Relaxed surfaces of AgMg2InSe4 (Cm)

Miller indices refer to the conventional cell with roughly a = 15.8 Å, b = 4.3 Å, c = 7.4 Å, beta = 117.8°. A slab's termination, or an adsorbate's site, needn't be the most stable one. Unless it was free, the lattice is the bulk crystal's, which may come from another functional.

A (001) slab (2 Ag, 2 In, 4 Mg and 8 Se atoms), relaxed in r2SCAN+rVV10 with the first 6 atoms held:
16
Lattice="4.2377 0 0 2.1189 7.7219 0 0 0 26.8597" pbc="T T F"
Se 4.238 7.409 11.131
Se 2.119 3.936 11.717
Ag 4.238 3.315 13.126
Mg 4.238 7.66 13.733
Se 4.238 1.093 14.447
Se 4.238 5.338 14.955
Se 2.119 5.722 7.835
Mg 4.238 4.43 7.922
Se 4.238 1.947 8.418
In 2.119 2.058 9.993
Mg 2.119 6.128 10.335
In 2.119 5.2 16.493
Mg 4.238 1.773 16.904
Se 2.119 2.978 17.799
Se 2.119 7.153 18.239
Ag 4.238 6.115 18.983

A (010) slab (5 Ag, 5 In, 10 Mg and 20 Se atoms), relaxed in r2SCAN+rVV10:
40
Lattice="7.3399 0 0 0.3016 13.7468 0 0 0 22.8754" pbc="T T F"
Se 2.942 5.657 6.803
Se 7.334 2.659 6.991
Se 2.989 12.826 7.057
Se 0.304 9.209 7.159
Mg 2.283 3.305 7.564
Mg 2.426 10.503 7.697
Ag 0.486 0.291 7.805
In 0.957 6.834 7.766
Ag 3.695 6.629 9.124
Mg 6.382 3.161 9.225
In 4.186 13.397 9.24
Se 3.887 2.332 9.329
Se 6.402 5.869 9.288
Se 3.917 9.266 9.298
Mg 6.359 9.995 9.283
Se 6.597 12.534 9.283
Se 0.135 2.53 11.438
Mg 2.596 3.102 11.438
Se 2.79 5.7 11.438
In 0.365 6.569 11.438
Se 0.329 9.209 11.438
Mg 2.83 10.078 11.438
Se 2.863 12.697 11.438
Ag 0.31 13.652 11.438
Se 3.887 2.332 13.547
Se 6.402 5.869 13.588
Se 3.917 9.266 13.578
Mg 6.359 9.995 13.592
Se 6.597 12.534 13.592
In 4.186 13.397 13.636
Mg 6.382 3.161 13.65
Ag 3.695 6.629 13.752
Ag 0.486 0.291 15.07
In 0.957 6.834 15.109
Mg 2.426 10.503 15.178
Mg 2.283 3.305 15.311
Se 0.304 9.209 15.717
Se 2.989 12.826 15.818
Se 7.334 2.659 15.884
Se 2.942 5.657 16.072

A (001) slab (2 Ag, 2 In, 4 Mg and 8 Se atoms), relaxed in r2SCAN+rVV10 with the first 6 atoms held:
16
Lattice="4.2377 0 0 2.1189 7.7219 0 0 0 26.9589" pbc="T T F"
Ag 4.238 3.315 11.905
Mg 4.238 7.66 12.512
Se 4.238 1.093 13.226
Se 4.238 5.338 13.733
In 2.119 5.423 15.302
Mg 4.238 1.724 15.666
Se 4.238 0.459 7.354
In 2.119 1.332 8.685
Mg 2.119 6.009 9.078
Se 2.119 3.521 10.031
Se 4.238 6.842 10.182
Se 2.119 3.024 16.409
Se 2.119 7.255 17.077
Ag 4.238 6.152 18.246
Mg 2.119 3.865 18.885
Se 4.238 4.348 20.022

A (11-1) slab (3 Ag, 3 In, 6 Mg and 12 Se atoms), relaxed in r2SCAN+rVV10 with the first 8 atoms held:
24
Lattice="8.0073 0 0 -3.6601 7.2756 0 0 0 23.1021" pbc="T T F"
Se 3.293 0.352 10.923
Ag 1.151 1.796 10.87
Se 5.209 4.065 10.965
In 2.904 5.368 11.031
Mg -0.976 5.509 12.147
Se 7.207 0.39 12.155
Mg 4.968 1.757 12.169
Se 1.112 4.033 12.232
Se -1.302 5.543 7.009
Se 4.063 2.131 7.303
Ag -3.213 6.866 7.894
In 1.966 3.201 8.162
Mg 5.827 3.684 8.398
Mg 0.05 7.083 8.428
Se -0.193 1.981 8.539
Se 2.381 5.753 8.509
Se 4.271 2.19 14.577
Ag 1.962 3.68 14.712
Se -1.618 5.824 14.652
In 4.088 7.246 14.746
Mg -1.635 3.339 15.293
Mg 0.526 7.065 15.291
Se 0.346 2.081 16.056
Se 2.489 5.82 16.133

A (20-1) slab (4 Ag, 4 In, 8 Mg and 16 Se atoms), relaxed in r2SCAN+rVV10 with the first 12 atoms held:
32
Lattice="8.1444 0 0 -2.205 8.1836 0 0 0 27.2307" pbc="T T F"
Se 1.33 2.553 11.733
Se 0.228 6.645 11.733
Se 5.599 1.509 12.576
Se 4.497 5.6 12.576
Ag 3.584 3.16 12.843
Ag 2.481 7.252 12.843
Mg -0.288 2.117 13.615
Mg -1.391 6.208 13.615
Se 0.343 0.092 15.134
Se -0.759 4.184 15.134
Se 3.204 3.058 15.542
Se 2.102 7.15 15.542
Mg 2.914 7.367 8.378
Se 3.75 1.196 8.695
Se 2.783 4.94 8.687
Se 6.762 4.016 9.013
Se 5.376 8.044 9.077
In 5.924 1.792 10.075
In 4.935 5.535 10.076
Mg 1.856 0.504 10.332
Mg 0.812 4.604 10.337
In 2.502 0.635 16.497
In 1.437 4.804 16.455
Mg 5.508 3.66 16.698
Mg 4.293 7.736 16.971
Se 5.75 1.674 18.267
Se 4.732 5.51 18.288
Ag -0.013 2.499 18.7
Mg 3.396 3.012 18.738
Ag -1.027 5.204 18.829
Se 2.032 0.832 18.972
Se 1.416 4.808 19.031

A (100) slab (4 Ag, 4 In, 8 Mg and 16 Se atoms), relaxed in r2SCAN+rVV10 with the first 12 atoms held:
32
Lattice="7.3399 0 0 0 8.4754 0 0 0 28.1468" pbc="T T F"
Se 2.835 0 12.878
Se 2.835 4.238 12.878
Se 6.355 2.119 13.106
Se 6.355 6.357 13.106
In 0.45 0 13.745
In 0.45 4.238 13.745
Ag 3.805 2.119 14.073
Ag 3.805 6.357 14.073
Se 0.376 0 16.392
Se 0.376 4.238 16.392
Se 3.969 2.119 16.653
Se 3.969 6.357 16.653
Ag 5.217 0 8.473
Se 3.967 2.099 9.539
Se 3.967 6.377 9.539
Se 0.251 4.238 9.704
Se 0.199 0 9.773
Mg 2.7 4.238 10.149
Mg 2.689 0 10.234
Mg 6.376 2.182 10.386
Mg 6.376 6.293 10.386
Mg 6.526 2.139 17.211
Mg 6.526 6.337 17.211
Mg 2.718 0 17.278
Mg 2.7 4.238 17.275
In 4.127 2.162 19.523
In 4.127 6.313 19.523
Ag 7.028 0 19.784
Se 6.622 2.444 19.794
Se 6.622 6.031 19.794
Se 2.678 0 19.931
Se 2.583 4.238 19.905

A (31-3) slab (5 Ag, 5 In, 10 Mg and 20 Se atoms), relaxed in r2SCAN+rVV10 with the first 8 atoms held:
40
Lattice="10.0017 0 0 0.6607 10.0901 0 0 0 23.1527" pbc="T T F"
Ag 5.41 4.973 11.437
Se 1.155 2.276 11.545
Se 7.125 3.042 11.529
Mg 4.605 9.364 11.53
Mg 9.364 4.191 11.569
Se 2.249 8.248 11.601
In 9.744 0.055 11.716
Se 6.277 7.433 11.678
Se 1.083 2.697 6.742
Se 2.314 7.985 7.153
Ag 0.934 0.296 7.426
Se 6.829 3.164 7.381
Se 6.525 7.323 7.434
Mg 9.229 3.913 7.716
Mg 4.49 8.873 7.825
In 5.51 5.111 8.315
Ag 2.328 2.355 8.952
Se 4.329 0.629 9.447
Mg 1.942 6.891 9.353
Se 9.234 9.918 9.372
Mg 6.658 1.63 9.45
Se 9.592 5.743 9.523
Se 3.425 4.78 9.637
In 7.843 7.732 9.669
Se 3.731 4.875 13.574
Se 9.671 5.592 13.647
Se 4.321 0.628 13.734
Mg 6.703 1.7 13.651
In 2.48 2.523 13.824
Mg 1.891 6.829 13.803
Se 9.035 9.868 13.841
Ag 7.792 7.466 13.864
In 5.743 5.246 15.14
Mg 9.356 3.78 15.33
Ag 0.546 0.088 15.353
Mg 4.499 8.804 15.422
Se 6.951 3.116 15.806
Se 2.289 7.948 15.983
Se 1.329 2.454 16.086
Se 6.479 7.407 16.154

A (31-1) slab (4 Ag, 4 In, 8 Mg and 16 Se atoms), relaxed in r2SCAN+rVV10 with the first 12 atoms held:
32
Lattice="8.1444 0 0 -2.3409 8.1457 0 0 0 26.9948" pbc="T T F"
Se 6.198 5.975 11.71
Se 7.246 1.733 11.884
Se 3.371 3.04 12.187
Se 2.017 6.991 12.346
Mg 4.989 1.289 13.004
Mg 3.97 5.362 12.952
Ag 1.117 2.54 13.35
In -0.183 6.292 13.645
Se 1.497 0.351 14.932
Se 0.204 4.254 15.107
Se 4.473 5.562 15.41
Se 5.46 1.366 15.568
Se 3.718 7.02 8.329
In 4.834 1.038 8.351
Se 4.945 3.557 8.525
Se 0.753 4.345 8.939
Se 2.389 0.451 8.963
Mg 2.629 2.878 9.787
Mg 1.491 6.601 9.783
Ag 5.189 7.995 10.165
In 6.845 3.773 10.361
Mg 5.069 7.89 16.157
Mg 6.067 3.803 16.266
Ag 2.351 4.565 16.592
In 3.244 0.762 16.854
Se 1.287 6.652 18.091
Se 2.894 2.757 18.411
Mg 0.437 2.591 18.553
Se 8.06 0.077 18.697
Se 6.437 3.8 18.828
Mg -1.025 6.153 18.812
Ag 3.382 7.562 18.926

A (11-2) slab (4 Ag, 4 In, 8 Mg and 16 Se atoms), relaxed in r2SCAN+rVV10 with the first 13 atoms held:
32
Lattice="8.0073 0 0 -2.5388 9.7879 0 0 0 25.1448" pbc="T T F"
Mg 4.968 3.489 10.556
In 4.025 9.453 10.875
Se 7.207 2.216 11.056
Se -1.677 8.22 11.302
Mg 2.684 0.214 11.857
Ag 2.272 6.081 12.065
Se 2.233 8.666 12.489
Se 4.414 4.762 12.656
Mg 6.089 6.532 13.284
In -0.322 2.708 13.603
Se 0.321 5.259 13.784
Se 1.983 1.475 14.03
Mg 3.806 3.257 14.584
Se -0.555 8.424 6.965
Mg 1.12 9.644 8.118
Se 3.612 8.948 8.352
Se 5.209 5.086 8.555
In 3.137 6.463 8.858
Mg -1.132 7.074 8.896
Se 0.951 5.643 9.745
Se 3.387 1.637 9.902
Ag 1.404 3.173 9.972
Ag 3.007 8.756 14.966
Se 5.85 1.695 15.061
Se 5.45 7.844 15.362
Mg -0.491 9.22 15.597
In 0.993 5.806 16.376
Ag 6.572 3.238 16.826
Se 3.156 4.409 16.788
Mg 5.185 5.916 16.942
Se 1.391 8.302 16.908
Se -0.762 5.149 18.199

A (201) slab (3 Ag, 3 In, 6 Mg and 12 Se atoms), relaxed in r2SCAN+rVV10 with the first 8 atoms held:
24
Lattice="4.2377 0 0 2.1189 12.8516 0 0 0 24.6473" pbc="T T F"
Ag 4.238 6.175 11.126
Mg 4.238 0.515 11.248
Se 2.119 2.037 11.251
Se 4.238 8.847 11.672
In 2.119 9.718 12.979
Mg 2.119 3.575 13.365
Se 4.238 4.933 13.392
Se 2.119 12.196 13.522
Se 4.238 8.73 7.226
Se 4.238 3.044 7.45
Mg 2.119 7.556 7.792
Ag 4.238 0.672 8.071
In 2.119 3.436 8.994
Mg 4.238 10.109 9.349
Se 2.119 11.523 9.478
Se 2.119 5.887 9.666
Se 2.119 8.26 15.126
Ag 4.238 12.073 15.18
Mg 4.238 6.772 15.312
Se 2.119 2.125 15.518
In 4.238 3.563 16.184
Mg 2.119 10.224 16.848
Se 4.238 5.602 17.521
Se 4.238 11.22 17.582

A (111) slab (8 Ag, 8 In, 16 Mg and 32 Se atoms), relaxed in r2SCAN+rVV10 with the first 24 atoms held:
64
Lattice="8.4754 0 0 -3.9765 15.5131 0 0 0 27.4084" pbc="T T F"
Se 6.151 5.06 11.641
Se 4.163 12.816 11.641
Se 2.043 4.823 11.681
Se 0.055 12.58 11.681
Se -0.195 1.375 12.181
Se -2.183 9.132 12.181
Se 4.11 1.127 12.267
Se 2.121 8.883 12.267
Mg 1.979 1.209 13.612
Mg -0.009 8.965 13.612
Mg 6.175 1.085 13.704
Mg 4.187 8.841 13.704
In 1.86 5.44 14.239
In -0.129 13.196 14.239
Ag 6.37 5.075 14.251
Ag 4.382 12.832 14.251
Se 4.162 6.524 14.933
Se -0.205 6.76 14.893
Se 2.174 14.28 14.933
Se -2.194 14.517 14.893
Se 1.924 3.076 15.433
Se -0.064 10.833 15.433
Se 6.229 2.828 15.519
Se 4.24 10.584 15.519
Se 4.301 3.568 8.064
Se 1.947 11.024 8.124
Se -0.303 3.241 8.514
Se -2.168 10.965 8.458
In 6.007 1.776 8.636
Ag 0.004 9.457 8.632
In 4.042 9.78 8.603
Mg 6.299 5.12 8.746
Ag 2.322 2.025 8.87
Se -0.187 6.911 8.88
Se -2.023 15.051 8.866
Se 4.187 7.225 9.01
Se 2.141 14.857 8.987
Mg 4.414 14.983 10.292
Mg 1.925 7.116 10.384
Mg 6.367 7.44 10.434
Mg -0.067 14.859 10.407
Ag 2.25 11.109 10.742
Ag 4.208 3.261 10.779
In -2.22 11.551 10.972
In -0.213 3.703 11.101
Mg 4.092 2.899 16.915
Mg 2.101 10.946 16.923
Mg -0.166 2.677 17.032
Mg -2.152 10.814 17.042
Ag 0.05 7.996 17.098
In 4.11 7.622 17.261
Ag -1.575 14.607 17.479
In 1.874 15.003 17.529
Se 8.232 0.39 18.13
Se 6.275 8.423 18.406
Se 3.973 0.923 18.45
Se 4.072 5.079 18.481
Se 2.09 8.604 18.529
Mg 6.467 5.879 18.626
Se 2.089 12.674 18.735
Mg 1.746 6.027 18.77
Mg 4.481 13.434 18.757
Se -1.799 12.389 18.886
Se -0.088 4.414 18.983
